Relaxed point defects in ZnMg2O3 (I4/mmm)

Each is one defect in a periodic cell, named by the atoms that it adds and removes. Nearby atoms may have rearranged, and its site needn't be the most stable one. Unless it was free, the lattice is the bulk crystal's, which may come from another functional.

One O vacancy (Mg26O38Zn13, charge +2), loosely relaxed in r2SCAN:
77
Lattice="-7.4786 1.4957 -6.3338 -1.4957 -7.4786 -6.3338 -7.4786 1.4957 6.3338" pbc="T T T"
Mg -5.987 -5.986 -8.445
O -10.437 -4.522 -8.438
O -7.511 -4.522 -8.437
Mg -8.971 -2.999 -8.443
O -6.089 -5.988 -6.337
O -3.031 -5.989 -6.336
Zn -13.481 -4.473 -6.338
Zn -4.491 -4.493 -6.338
Zn -10.56 -4.399 -6.337
Zn -7.386 -4.401 -6.337
O -8.971 -3.104 -6.336
O -11.981 -2.975 -6.337
O -5.966 -2.973 -6.337
Zn -10.465 -1.5 -6.337
Zn -7.463 -1.477 -6.338
O -8.969 -0.042 -6.336
Mg -3.008 -5.979 -4.259
Mg -14.951 -2.976 -4.258
Mg -8.98 -0.019 -4.258
Mg -5.966 -0.007 -4.26
O -7.478 1.495 -4.264
Mg -5.987 -5.988 -4.229
O -13.457 -4.484 -4.214
O -10.437 -4.523 -4.236
O -7.51 -4.522 -4.236
O -4.5 -4.496 -4.203
O -1.5 -4.485 -4.213
Mg -11.977 -2.984 -4.23
Mg -8.971 -2.999 -4.229
Mg -5.973 -2.98 -4.229
Mg -3 -3.005 -4.228
O -13.469 -1.483 -4.204
O -10.461 -1.512 -4.204
O -7.474 -1.501 -4.214
O -4.473 -1.489 -4.203
Mg -11.953 -0.011 -4.23
O -10.473 1.49 -4.213
Mg -7.478 1.494 -2.293
O -5.979 -5.981 -2.127
Mg -10.486 -4.482 -2.08
Mg -7.472 -4.471 -2.08
Mg -4.499 -4.48 -2.111
O -11.979 -3 -2.138
O -8.977 -2.989 -2.127
O -5.99 -2.979 -2.136
O -2.983 -3.007 -2.136
Mg -13.452 -1.485 -2.111
Mg -10.478 -1.51 -2.111
Mg -7.481 -1.491 -2.11
Mg -4.475 -1.506 -2.11
Mg -1.502 -1.514 -2.08
O -14.953 -0.005 -2.127
O -11.951 0.006 -2.137
O -8.941 0.031 -2.104
O -6.014 0.033 -2.105
O -2.995 -0.005 -2.126
Mg -13.445 1.488 -2.079
Mg -10.464 1.497 -2.111
O -7.483 -4.447 -0.002
Zn -8.989 -3.012 -0.004
Zn -5.987 -2.99 -0.004
O -10.486 -1.518 -0.003
O -4.472 -1.515 -0.003
O -7.481 -1.385 -0.003
Zn -9.066 -0.089 -0.004
Zn -5.893 -0.091 -0.004
Zn -11.962 0.004 -0.003
Zn -2.973 -0.017 -0.003
O -13.421 1.5 -0.002
O -10.363 1.497 -0.003
Mg -7.481 -1.492 2.104
O -8.941 0.031 2.099
O -6.014 0.031 2.099
Mg -10.464 1.497 2.105
Mg -7.477 1.493 2.288
O -7.478 1.494 4.258
Zn -7.479 1.494 6.33

One interstitial O atom (Mg26O40Zn13, charge -2), loosely relaxed in r2SCAN:
79
Lattice="-7.4786 1.4957 -6.3338 -1.4957 -7.4786 -6.3338 -7.4786 1.4957 6.3338" pbc="T T T"
O -10.531 -4.534 -8.563
O -7.427 -4.533 -8.557
Mg -5.984 -5.984 -8.459
Mg -8.977 -3.047 -8.45
O -8.969 -3.535 -6.587
Zn -10.562 -1.495 -6.394
Zn -7.401 -1.499 -6.388
O -5.985 -5.983 -6.31
O -2.993 -5.79 -6.315
Zn -10.513 -4.553 -6.335
Zn -7.427 -4.56 -6.338
Zn -13.46 -4.489 -6.344
Zn -4.487 -4.449 -6.32
O -11.981 -2.994 -6.326
O -5.964 -2.986 -6.328
O -8.983 -1.495 -5.495
Mg -8.963 -5.969 -4.257
Mg -3.005 -6 -4.258
Mg -8.971 -2.955 -4.286
Mg -8.981 -0.038 -4.286
Mg -5.984 -5.984 -4.21
O -13.462 -4.49 -4.239
O -10.476 -4.491 -4.189
O -7.445 -4.492 -4.195
O -4.498 -4.47 -4.186
O -1.505 -4.483 -4.184
Mg -14.966 -3.005 -4.24
Mg -11.976 -2.991 -4.197
Mg -5.962 -2.984 -4.193
Mg -2.981 -2.991 -4.218
O -13.531 -1.497 -4.2
O -4.421 -1.499 -4.2
Mg -11.99 -0.012 -4.193
Mg -5.975 -0.007 -4.198
O -10.507 1.497 -4.197
O -7.475 1.495 -4.187
O -10.755 -1.493 -3.957
O -7.202 -1.504 -3.958
O -8.915 -5.94 -2.231
O -3.047 0.042 -2.223
O -5.983 -5.985 -2.129
Mg -10.468 -4.492 -2.089
Mg -7.478 -4.469 -2.126
Mg -4.475 -4.515 -2.1
O -12.012 -3.019 -2.078
O -8.966 -2.988 -2.132
O -5.932 -3.039 -2.063
O -2.988 -2.996 -2.135
Mg -13.467 -1.513 -2.107
Mg -10.492 -1.499 -2.06
Mg -7.458 -1.496 -2.06
Mg -4.484 -1.484 -2.108
Mg -1.497 -1.443 -2.114
O -14.963 0 -2.13
O -12.019 0.044 -2.064
O -8.984 -0.006 -2.134
O -5.939 0.024 -2.078
Mg -13.477 1.52 -2.097
Mg -10.473 1.474 -2.128
Mg -7.483 1.497 -2.091
O -1.501 -0.943 -0.255
Zn -8.928 -5.914 0.002
O -7.484 -4.511 -0.006
Zn -8.973 -2.971 -0.004
Zn -5.983 -3.011 0.024
O -7.487 -1.559 0.018
O -4.508 -1.502 0.005
O -10.462 -1.432 0.017
Zn -11.968 0.019 0.023
Zn -8.975 -0.019 -0.005
Zn -5.981 -0.041 0.014
Zn -3.047 0.07 -0.004
O -7.478 1.304 0.017
O -13.449 1.496 0.01
O -10.463 1.518 -0.006
Mg -7.492 -1.5 2.119
O -5.974 -0.021 2.149
Mg -10.463 1.505 2.094
O -8.968 -0.008 2.151

One interstitial O atom (Mg26O40Zn13, charge -1, atomic moments summing to 0.9 μB), loosely relaxed in r2SCAN:
79
Lattice="-7.4786 1.4957 -6.3338 -1.4957 -7.4786 -6.3338 -7.4786 1.4957 6.3338" pbc="T T T"
O -8.953 -5.978 -10.511
O -10.506 -4.519 -8.504
O -7.446 -4.514 -8.493
Mg -5.985 -5.985 -8.45
Mg -8.98 -3.022 -8.369
O -8.976 -3.499 -6.399
Zn -10.751 -1.505 -6.398
Zn -7.196 -1.502 -6.397
O -5.988 -5.984 -6.319
O -2.988 -5.817 -6.323
Zn -10.525 -4.591 -6.323
Zn -7.425 -4.586 -6.321
Zn -13.459 -4.49 -6.327
Zn -4.463 -4.459 -6.324
O -12.01 -3.017 -6.325
O -5.934 -3.016 -6.326
O -8.974 -1.459 -5.963
Mg -8.974 -2.931 -4.358
Mg -8.976 -0.056 -4.355
Mg -8.977 -5.967 -4.229
Mg -5.984 -5.985 -4.204
Mg -2.991 -6.001 -4.233
O -13.463 -4.489 -4.21
O -10.494 -4.498 -4.174
O -7.441 -4.498 -4.181
O -4.493 -4.479 -4.188
O -1.494 -4.485 -4.163
Mg -14.967 -2.992 -4.205
Mg -11.969 -3.002 -4.196
Mg -5.974 -2.993 -4.195
Mg -2.976 -2.997 -4.2
O -13.488 -1.499 -4.2
O -4.464 -1.497 -4.2
Mg -11.976 -0.006 -4.196
Mg -5.982 0.005 -4.195
O -10.51 1.5 -4.183
O -10.597 -1.5 -4.087
O -7.352 -1.501 -4.086
O -8.938 -5.955 -2.17
O -3.029 0.024 -2.159
O -5.984 -5.985 -2.119
Mg -10.458 -4.475 -2.099
Mg -7.49 -4.465 -2.127
Mg -4.492 -4.521 -2.117
O -11.985 -3 -2.108
O -8.967 -2.981 -2.144
O -5.96 -3.01 -2.094
O -3.014 -2.992 -2.127
Mg -13.45 -1.522 -2.118
Mg -10.466 -1.5 -2.098
Mg -7.484 -1.496 -2.098
Mg -4.5 -1.475 -2.116
O -14.936 -0.004 -2.125
O -11.989 0.014 -2.095
O -8.984 -0.013 -2.144
O -5.967 0.004 -2.105
Mg -13.458 1.525 -2.114
Mg -10.461 1.471 -2.127
Mg -7.493 1.48 -2.1
Mg -1.493 -1.469 -2.036
O -1.499 -0.96 -0.076
Zn -8.913 -5.881 0.006
O -7.477 -4.493 0.007
Zn -8.982 -2.965 0.003
Zn -6.04 -3.002 0.015
O -7.495 -1.547 0.018
O -4.536 -1.481 0.009
O -10.458 -1.447 0.017
Zn -11.914 0.009 0.014
Zn -8.969 -0.029 0.007
Zn -6.011 -0.035 0.018
Zn -3.064 0.094 0.01
O -7.486 1.329 0.012
O -13.421 1.518 0.011
O -10.471 1.498 0.007
Mg -7.497 -1.495 2.137
O -5.979 -0.014 2.149
Mg -10.463 1.493 2.13
O -8.978 -0.006 2.172

One interstitial Mg atom (Mg27O39Zn13, charge +2), loosely relaxed in r2SCAN:
79
Lattice="-7.4786 1.4957 -6.3338 -1.4957 -7.4786 -6.3338 -7.4786 1.4957 6.3338" pbc="T T T"
O -8.971 -5.942 -10.507
O -10.472 -4.488 -8.462
O -7.451 -4.486 -8.473
Mg -8.95 -5.951 -8.4
Mg -5.984 -5.985 -8.444
Mg -8.962 -3.019 -8.417
Zn -11.047 -1.467 -6.592
Zn -6.893 -1.524 -6.584
O -5.983 -5.987 -6.339
O -2.998 -5.962 -6.316
Zn -13.465 -4.485 -6.307
Zn -10.461 -4.519 -6.33
Zn -7.45 -4.536 -6.332
Zn -4.444 -4.519 -6.335
O -12.009 -3.072 -6.332
O -8.943 -3.148 -6.334
O -5.895 -3.097 -6.33
O -9.005 0.154 -6.334
Mg -8.974 -1.498 -5.559
O -10.424 -1.488 -4.299
O -7.525 -1.506 -4.3
Mg -5.985 -5.985 -4.237
Mg -2.984 -5.92 -4.221
O -13.463 -4.487 -4.196
O -10.475 -4.532 -4.171
O -7.45 -4.532 -4.16
O -4.478 -4.48 -4.187
O -1.486 -4.47 -4.168
Mg -14.962 -2.993 -4.221
Mg -11.964 -3.032 -4.241
Mg -5.964 -3.025 -4.226
Mg -2.983 -2.993 -4.221
O -13.439 -1.497 -4.225
O -4.511 -1.496 -4.227
Mg -11.987 0.03 -4.226
Mg -5.986 0.038 -4.24
O -10.504 1.538 -4.158
Mg -8.958 -3.28 -4.049
Mg -8.995 0.287 -4.049
Mg -4.521 -4.549 -2.154
O -11.929 -2.998 -2.169
Mg -13.402 -1.576 -2.171
Mg -4.549 -1.419 -2.173
O -6.023 0.003 -2.169
Mg -13.43 1.557 -2.15
O -5.984 -5.983 -2.123
Mg -10.499 -4.522 -2.063
Mg -7.459 -4.516 -2.056
O -8.965 -3.003 -2.109
O -5.981 -2.977 -2.116
O -3 -2.99 -2.107
Mg -10.452 -1.509 -2.096
Mg -7.499 -1.485 -2.096
Mg -1.509 -1.471 -2.082
O -14.949 -0.005 -2.1
O -11.97 -0.016 -2.115
O -8.987 0.009 -2.11
O -3.023 -0.004 -2.137
Mg -10.492 1.524 -2.056
Zn -8.984 -5.946 0.004
O -7.502 -4.488 0.016
Zn -8.996 -2.99 0.023
Zn -6.148 -2.977 0.017
O -10.444 -1.505 0.005
O -7.51 -1.487 0.006
O -4.577 -1.401 0.004
Zn -11.805 -0.013 0.018
Zn -8.96 -0.004 0.02
Zn -6.022 0.024 0
Zn -3.025 0.037 0.005
O -10.451 1.501 0.018
O -7.476 1.468 0.017
O -13.421 1.58 0.003
Mg -7.49 -1.497 2.116
O -5.996 -0.012 2.149
Mg -7.489 1.429 2.115
Mg -10.468 1.496 2.115
O -8.988 -0.019 2.165
O -7.48 1.496 4.206

One interstitial Mg atom (Mg27O39Zn13, charge +1, atomic moments summing to 0.7 μB), loosely relaxed in r2SCAN:
79
Lattice="-7.4786 1.4957 -6.3338 -1.4957 -7.4786 -6.3338 -7.4786 1.4957 6.3338" pbc="T T T"
O -8.971 -5.94 -10.491
O -10.474 -4.486 -8.47
O -7.449 -4.483 -8.472
Mg -5.984 -5.985 -8.444
Mg -8.947 -5.946 -8.394
Mg -8.964 -3.008 -8.409
Zn -11.025 -1.474 -6.613
Zn -6.922 -1.519 -6.619
O -5.983 -5.986 -6.34
O -3.005 -5.954 -6.315
Zn -13.467 -4.487 -6.305
Zn -10.465 -4.511 -6.327
Zn -7.44 -4.523 -6.324
Zn -4.444 -4.516 -6.336
O -8.945 -3.19 -6.309
O -12.038 -3.076 -6.338
O -5.873 -3.088 -6.34
O -9.003 0.197 -6.31
Mg -8.973 -1.497 -5.576
Mg -5.984 -5.985 -4.241
Mg -2.986 -5.926 -4.223
O -13.463 -4.489 -4.183
O -10.476 -4.533 -4.157
O -4.485 -4.481 -4.195
O -1.487 -4.475 -4.176
Mg -14.961 -2.997 -4.217
Mg -11.951 -3.025 -4.241
Mg -5.978 -3.01 -4.233
Mg -2.987 -2.992 -4.233
O -13.436 -1.505 -4.225
O -10.397 -1.493 -4.223
O -7.552 -1.503 -4.222
O -4.515 -1.489 -4.227
Mg -11.973 0.016 -4.233
Mg -6.001 0.03 -4.243
O -10.501 1.535 -4.15
O -7.45 -4.53 -4.15
Mg -8.962 -3.261 -4.04
Mg -8.989 0.266 -4.042
Mg -4.523 -4.546 -2.162
O -11.931 -3.001 -2.163
O -3.013 -2.988 -2.165
Mg -13.399 -1.572 -2.175
Mg -4.551 -1.424 -2.175
O -14.937 -0.006 -2.168
O -6.02 0.006 -2.165
Mg -13.427 1.554 -2.162
O -5.985 -5.983 -2.142
Mg -10.5 -4.528 -2.058
Mg -7.46 -4.517 -2.053
O -8.968 -3.016 -2.089
O -5.984 -2.982 -2.121
Mg -10.449 -1.507 -2.092
Mg -7.503 -1.487 -2.092
Mg -1.507 -1.481 -2.075
O -11.967 -0.011 -2.122
O -8.985 0.023 -2.092
O -3.024 -0.008 -2.138
Mg -10.493 1.526 -2.055
Zn -8.98 -5.954 0.007
O -7.512 -4.489 0.021
Zn -8.998 -2.993 0.024
Zn -6.138 -2.985 0.018
O -10.443 -1.496 0.005
O -7.511 -1.495 0.005
O -4.598 -1.406 -0.006
Zn -11.816 -0.006 0.013
Zn -8.957 0.001 0.019
Zn -6.023 0.023 -0.004
Zn -3.033 0.026 0.01
O -10.441 1.501 0.02
O -7.469 1.461 0.019
O -13.395 1.579 -0.005
Mg -7.486 -1.498 2.101
O -5.988 -0.01 2.139
Mg -7.488 1.435 2.113
Mg -10.469 1.499 2.118
O -8.987 -0.015 2.155
O -7.476 1.492 4.199

One interstitial Zn atom (Mg26O39Zn14, charge +2), loosely relaxed in r2SCAN:
79
Lattice="-7.4786 1.4957 -6.3338 -1.4957 -7.4786 -6.3338 -7.4786 1.4957 6.3338" pbc="T T T"
O -8.976 -5.952 -10.506
O -10.476 -4.487 -8.468
O -7.452 -4.483 -8.473
Mg -5.984 -5.984 -8.44
Mg -8.949 -5.946 -8.396
Mg -8.965 -3.018 -8.448
Zn -10.987 -1.479 -6.621
Zn -6.954 -1.514 -6.615
O -8.954 -3.159 -6.37
O -8.997 0.168 -6.37
O -5.984 -5.986 -6.334
O -3.001 -5.977 -6.316
Zn -13.463 -4.486 -6.305
Zn -10.476 -4.527 -6.328
Zn -7.443 -4.536 -6.327
Zn -4.454 -4.513 -6.332
O -12 -3.056 -6.328
O -5.919 -3.071 -6.326
Zn -8.974 -1.496 -5.573
Mg -5.985 -5.984 -4.234
Mg -2.991 -5.938 -4.227
O -13.463 -4.488 -4.192
O -10.472 -4.522 -4.17
O -7.456 -4.517 -4.162
O -4.485 -4.484 -4.195
O -1.49 -4.479 -4.189
Mg -14.959 -2.998 -4.222
Mg -11.962 -3.031 -4.232
Mg -5.97 -3.018 -4.222
Mg -2.99 -2.991 -4.236
O -13.435 -1.503 -4.222
O -10.428 -1.494 -4.228
O -7.523 -1.501 -4.226
O -4.516 -1.491 -4.227
Mg -11.982 0.022 -4.223
Mg -5.99 0.036 -4.233
O -10.497 1.522 -4.162
Mg -8.966 -3.246 -4.026
Mg -8.988 0.252 -4.028
Mg -4.524 -4.548 -2.158
O -11.935 -3.002 -2.152
Mg -13.402 -1.572 -2.17
Mg -4.549 -1.424 -2.172
O -6.017 0.007 -2.152
Mg -13.426 1.556 -2.157
O -5.984 -5.983 -2.122
Mg -10.499 -4.527 -2.059
Mg -7.458 -4.513 -2.055
O -8.967 -3.008 -2.083
O -5.976 -2.982 -2.11
O -2.998 -2.99 -2.148
Mg -10.458 -1.507 -2.076
Mg -7.493 -1.488 -2.076
Mg -1.505 -1.471 -2.114
O -14.951 -0.002 -2.144
O -11.975 -0.012 -2.112
O -8.985 0.014 -2.085
O -3.022 -0.008 -2.137
Mg -10.493 1.521 -2.056
Zn -8.971 -5.939 0.003
O -7.489 -4.495 0.019
Zn -8.992 -2.996 0.025
Zn -6.121 -2.983 0.023
O -10.453 -1.506 0.008
O -7.499 -1.488 0.009
O -4.552 -1.425 0.006
Zn -11.827 -0.009 0.015
Zn -8.96 0 0.021
Zn -6.014 0.02 0.003
Zn -3.033 0.041 0.01
O -10.462 1.505 0.019
O -7.473 1.484 0.017
O -13.43 1.563 0.007
Mg -7.483 -1.499 2.101
O -8.984 -0.011 2.144
O -5.989 -0.007 2.14
Mg -7.482 1.448 2.108
Mg -10.471 1.5 2.114
O -7.474 1.494 4.199

One interstitial Zn atom (Mg26O39Zn14, charge +1, atomic moments summing to 0.8 μB), loosely relaxed in r2SCAN:
79
Lattice="-7.4786 1.4957 -6.3338 -1.4957 -7.4786 -6.3338 -7.4786 1.4957 6.3338" pbc="T T T"
O -8.965 -5.943 -10.493
O -10.48 -4.488 -8.477
O -7.449 -4.487 -8.478
Mg -5.984 -5.985 -8.446
Mg -8.95 -5.949 -8.393
Mg -8.966 -3.01 -8.421
Zn -10.945 -1.481 -6.617
Zn -6.998 -1.513 -6.625
O -5.984 -5.984 -6.337
O -3.004 -5.936 -6.315
Zn -13.465 -4.487 -6.308
Zn -10.485 -4.536 -6.327
Zn -7.436 -4.539 -6.326
Zn -4.454 -4.501 -6.336
O -8.961 -3.259 -6.334
O -12.028 -3.052 -6.338
O -5.896 -3.061 -6.34
O -9 0.265 -6.334
Zn -8.969 -1.497 -5.579
Mg -5.984 -5.983 -4.235
Mg -2.989 -5.933 -4.227
O -13.463 -4.488 -4.191
O -10.483 -4.531 -4.157
O -7.451 -4.524 -4.154
O -4.491 -4.479 -4.201
O -1.49 -4.479 -4.184
Mg -14.958 -2.994 -4.219
Mg -11.953 -3.022 -4.236
Mg -5.982 -3.005 -4.23
Mg -2.989 -2.988 -4.237
O -13.435 -1.506 -4.223
O -10.424 -1.494 -4.174
O -7.526 -1.5 -4.166
O -4.515 -1.489 -4.223
Mg -11.97 0.011 -4.23
Mg -5.998 0.026 -4.237
O -10.502 1.531 -4.153
Mg -8.969 -3.25 -4.04
Mg -8.985 0.256 -4.041
Mg -4.522 -4.541 -2.161
O -11.94 -3.002 -2.153
O -3.015 -2.989 -2.183
Mg -13.404 -1.564 -2.171
Mg -4.545 -1.43 -2.169
O -14.934 -0.005 -2.189
O -6.01 0.008 -2.152
Mg -13.428 1.549 -2.162
O -5.984 -5.983 -2.136
Mg -10.497 -4.524 -2.057
Mg -7.459 -4.513 -2.058
O -8.968 -3.014 -2.083
O -5.98 -2.987 -2.117
Mg -10.457 -1.506 -2.077
Mg -7.495 -1.488 -2.076
Mg -1.504 -1.479 -2.087
O -11.97 -0.006 -2.119
O -8.986 0.021 -2.085
O -3.024 -0.003 -2.142
Mg -10.493 1.522 -2.06
Zn -8.966 -5.937 0.003
O -7.5 -4.494 0.019
Zn -8.993 -2.991 0.024
Zn -6.104 -2.99 0.018
O -10.45 -1.489 0.008
O -7.502 -1.504 0.008
O -4.573 -1.434 -0.005
Zn -11.846 -0.002 0.014
Zn -8.96 -0.003 0.02
Zn -6.012 0.007 -0.003
Zn -3.039 0.047 0.01
O -7.468 1.443 0.018
O -10.455 1.503 0.019
O -13.402 1.556 -0.006
Mg -7.483 -1.501 2.095
O -8.983 -0.01 2.148
O -5.981 -0.01 2.132
Mg -7.483 1.443 2.108
Mg -10.474 1.496 2.118
O -7.47 1.495 4.19

O in place of one Mg atom (Mg25O40Zn13, charge -2), loosely relaxed in r2SCAN:
78
Lattice="-7.4786 1.4957 -6.3338 -1.4957 -7.4786 -6.3338 -7.4786 1.4957 6.3338" pbc="T T T"
O -8.49 -5.878 -10.977
O -7.359 -4.366 -8.461
Mg -6.058 -5.975 -8.437
O -10.635 -4.33 -8.401
Mg -8.984 -3.089 -8.426
Zn -10.428 -4.541 -6.415
Zn -7.538 -4.538 -6.427
O -5.992 -5.983 -6.325
O -3.004 -6.002 -6.295
Zn -13.471 -4.476 -6.312
Zn -4.509 -4.504 -6.303
O -11.979 -2.966 -6.3
O -8.963 -2.986 -6.318
O -5.983 -2.99 -6.302
Zn -10.469 -1.524 -6.331
Zn -7.462 -1.494 -6.312
O -8.975 -0.009 -6.293
O -8.975 -5.976 -6.169
Mg -8.973 -5.981 -4.19
Mg -6.017 -5.982 -4.219
O -13.37 -4.484 -4.177
O -10.458 -4.49 -4.174
O -7.477 -4.476 -4.17
O -4.514 -4.484 -4.19
O -1.492 -4.497 -4.175
Mg -11.94 -3.007 -4.231
Mg -8.972 -3.021 -4.221
Mg -5.994 -2.989 -4.228
Mg -2.99 -3.003 -4.223
Mg -14.849 -2.889 -4.175
O -13.44 -1.452 -4.187
O -10.495 -1.538 -4.192
O -7.488 -1.487 -4.183
O -4.465 -1.504 -4.197
Mg -11.996 0.012 -4.225
Mg -5.938 -0.013 -4.174
O -10.561 1.49 -4.188
Mg -3.027 -5.994 -4.119
Mg -9.082 -0.09 -4.147
O -7.95 1.369 -3.547
O -6.022 -5.973 -2.12
Mg -10.499 -4.487 -2.091
Mg -4.54 -4.454 -2.076
Mg -7.467 -4.444 -2.097
O -11.957 -3.004 -2.114
O -8.99 -3.027 -2.118
O -5.979 -2.978 -2.148
O -2.99 -2.971 -2.124
Mg -10.518 -1.554 -2.056
Mg -13.445 -1.463 -2.067
Mg -4.457 -1.509 -2.09
Mg -1.507 -1.53 -2.093
Mg -7.491 -1.375 -2.098
O -9.161 -0.166 -2.055
O -5.85 -0.104 -2.124
O -14.964 0.027 -2.117
O -11.99 -0.016 -2.126
O -2.953 -0.012 -2.11
Mg -13.428 1.486 -2.095
Mg -10.398 1.492 -2.086
Zn -8.932 0.051 -0.072
Zn -6.045 0.068 -0.097
O -7.409 -4.407 -0.048
Zn -8.969 -3.007 0.023
Zn -5.973 -2.947 -0.012
O -10.496 -1.546 0.048
O -7.481 -1.479 0.017
O -4.472 -1.504 0.02
Zn -11.933 -0.004 0.009
Zn -3.01 -0.006 0.026
O -13.406 1.444 -0.036
O -10.469 1.499 0.021
Mg -7.484 -1.462 2.113
Mg -10.44 1.496 2.109
O -8.983 -0.012 2.155
O -5.999 0.004 2.162
O -7.483 1.492 4.207
Zn -7.508 1.481 6.187

O in place of one Mg atom (Mg25O40Zn13, charge -4), loosely relaxed in r2SCAN:
78
Lattice="-7.4786 1.4957 -6.3338 -1.4957 -7.4786 -6.3338 -7.4786 1.4957 6.3338" pbc="T T T"
O -7.368 -4.366 -8.592
Mg -5.957 -6.034 -8.524
O -10.568 -4.366 -8.513
Mg -8.972 -2.981 -8.47
Zn -7.912 -5.157 -6.99
Zn -10.57 -4.451 -6.521
O -8.99 -2.643 -6.505
O -6 -6.015 -6.382
Zn -13.468 -4.508 -6.362
O -11.982 -3 -6.355
O -8.993 0.09 -6.352
O -3.026 -5.928 -6.328
Zn -4.603 -4.466 -6.331
O -5.92 -2.917 -6.338
Zn -10.475 -1.452 -6.335
Zn -7.432 -1.524 -6.33
O -9.042 -4.893 -5.598
Mg -8.94 -3.219 -4.432
O -7.487 1.493 -4.367
Mg -6.012 -5.925 -4.253
O -13.468 -4.475 -4.268
Mg -2.974 -3.002 -4.284
O -10.522 -1.531 -4.258
O -4.404 -1.517 -4.285
Mg -2.957 -6.02 -4.206
O -4.472 -4.479 -4.24
O -1.501 -4.497 -4.206
Mg -15 -3.037 -4.239
Mg -11.977 -2.996 -4.231
Mg -6.014 -2.972 -4.23
O -13.432 -1.499 -4.215
O -7.455 -1.468 -4.201
Mg -11.941 -0.019 -4.216
Mg -8.953 -0.016 -4.245
Mg -5.985 0.025 -4.249
O -10.502 1.523 -4.238
Mg -8.944 -5.963 -4.098
O -7.31 -4.457 -3.952
O -10.676 -4.447 -3.97
O -9.233 -0.132 -2.294
O -5.669 -0.125 -2.328
Mg -4.502 -4.461 -2.158
O -2.983 -2.956 -2.231
Mg -10.473 -1.586 -2.168
Mg -4.415 -1.539 -2.174
O -12.003 0.004 -2.166
O -14.927 0.053 -2.213
Mg -10.395 1.472 -2.159
O -5.952 -6.022 -2.113
Mg -10.489 -4.469 -2.054
O -12.01 -2.965 -2.091
O -9.009 -3.041 -2.112
O -5.889 -2.989 -2.108
Mg -13.463 -1.468 -2.085
Mg -1.479 -1.513 -2.095
O -2.934 -0.034 -2.114
Mg -13.429 1.5 -2.111
Mg -7.458 -4.388 -2.048
Mg -7.449 -1.057 -2.034
O -7.394 0.648 -0.766
Zn -9.003 0.021 -0.058
O -7.462 -4.546 -0.01
Zn -8.988 -3.002 -0.048
Zn -5.979 -3.04 -0.024
O -10.436 -1.483 -0.015
O -4.45 -1.519 0.012
Zn -5.897 -0.154 0.01
Zn -11.941 -0.02 -0.031
Zn -2.978 0.031 -0.012
O -13.446 1.466 -0.032
O -10.47 1.492 -0.026
O -7.461 -1.729 0.056
Mg -7.467 -1.523 2.073
O -8.931 0.013 2.111
O -5.971 0.005 2.119
Mg -10.437 1.514 2.097
O -7.462 1.476 4.241
Zn -7.483 1.486 6.311

O in place of one Mg atom (Mg25O40Zn13, charge -3, atomic moments summing to 0.9 μB), loosely relaxed in r2SCAN:
78
Lattice="-7.4786 1.4957 -6.3338 -1.4957 -7.4786 -6.3338 -7.4786 1.4957 6.3338" pbc="T T T"
Mg -6.11 -6.018 -8.476
O -10.592 -4.369 -8.518
O -7.372 -4.363 -8.518
Mg -8.976 -3.06 -8.463
Zn -10.511 -4.45 -6.509
Zn -7.484 -4.494 -6.51
O -5.985 -5.989 -6.353
Zn -13.464 -4.502 -6.359
O -11.971 -3.001 -6.352
O -8.964 -2.814 -6.399
Zn -7.473 -1.48 -6.353
O -8.996 0.027 -6.361
O -3.013 -5.951 -6.343
Zn -4.513 -4.489 -6.34
O -5.997 -3.003 -6.342
Zn -10.468 -1.49 -6.344
O -9.019 -5.334 -5.818
O -7.482 1.486 -4.382
Mg -8.977 -3.053 -4.268
Mg -2.967 -3.004 -4.276
O -10.518 -1.531 -4.261
O -4.424 -1.542 -4.289
Mg -2.957 -6.028 -4.204
Mg -6.003 -5.947 -4.242
O -13.462 -4.482 -4.246
O -4.488 -4.477 -4.241
O -1.5 -4.502 -4.21
Mg -14.999 -3.037 -4.207
Mg -11.982 -3.008 -4.238
Mg -5.999 -2.97 -4.226
O -13.444 -1.489 -4.23
O -7.477 -1.487 -4.224
Mg -11.953 -0.006 -4.243
Mg -8.952 0.011 -4.232
Mg -5.993 0.019 -4.247
O -10.492 1.51 -4.24
Mg -8.975 -5.953 -4.081
O -10.564 -4.441 -4.052
O -7.401 -4.438 -4.063
O -9.213 -0.164 -2.28
O -5.734 -0.188 -2.32
O -2.978 -2.98 -2.184
Mg -4.42 -1.545 -2.153
O -14.946 0.038 -2.186
O -12.01 -0.006 -2.158
O -5.987 -6.005 -2.136
Mg -10.515 -4.471 -2.076
Mg -4.511 -4.471 -2.149
Mg -7.459 -4.42 -2.079
O -11.998 -2.98 -2.118
O -8.999 -3.028 -2.131
O -5.925 -3.009 -2.131
Mg -10.505 -1.565 -2.149
Mg -13.456 -1.469 -2.137
Mg -1.489 -1.52 -2.109
Mg -7.467 -1.232 -2.091
O -2.944 -0.024 -2.133
Mg -13.436 1.491 -2.111
Mg -10.376 1.47 -2.149
O -7.392 0.78 -0.913
Zn -8.96 0.029 -0.106
Zn -8.973 -5.982 -0.028
O -7.453 -4.521 -0.016
Zn -8.974 -3.006 -0.041
Zn -5.981 -3.001 -0.026
O -7.484 -1.654 0.021
O -10.465 -1.502 -0.019
O -4.471 -1.496 -0.002
Zn -11.941 -0.02 -0.027
Zn -5.932 -0.029 -0.035
Zn -2.986 0.013 -0.026
O -13.437 1.45 -0.03
O -10.467 1.491 -0.031
Mg -7.476 -1.504 2.065
O -8.947 0.004 2.114
O -5.981 0.011 2.117
Mg -10.442 1.511 2.086
O -7.468 1.482 4.247
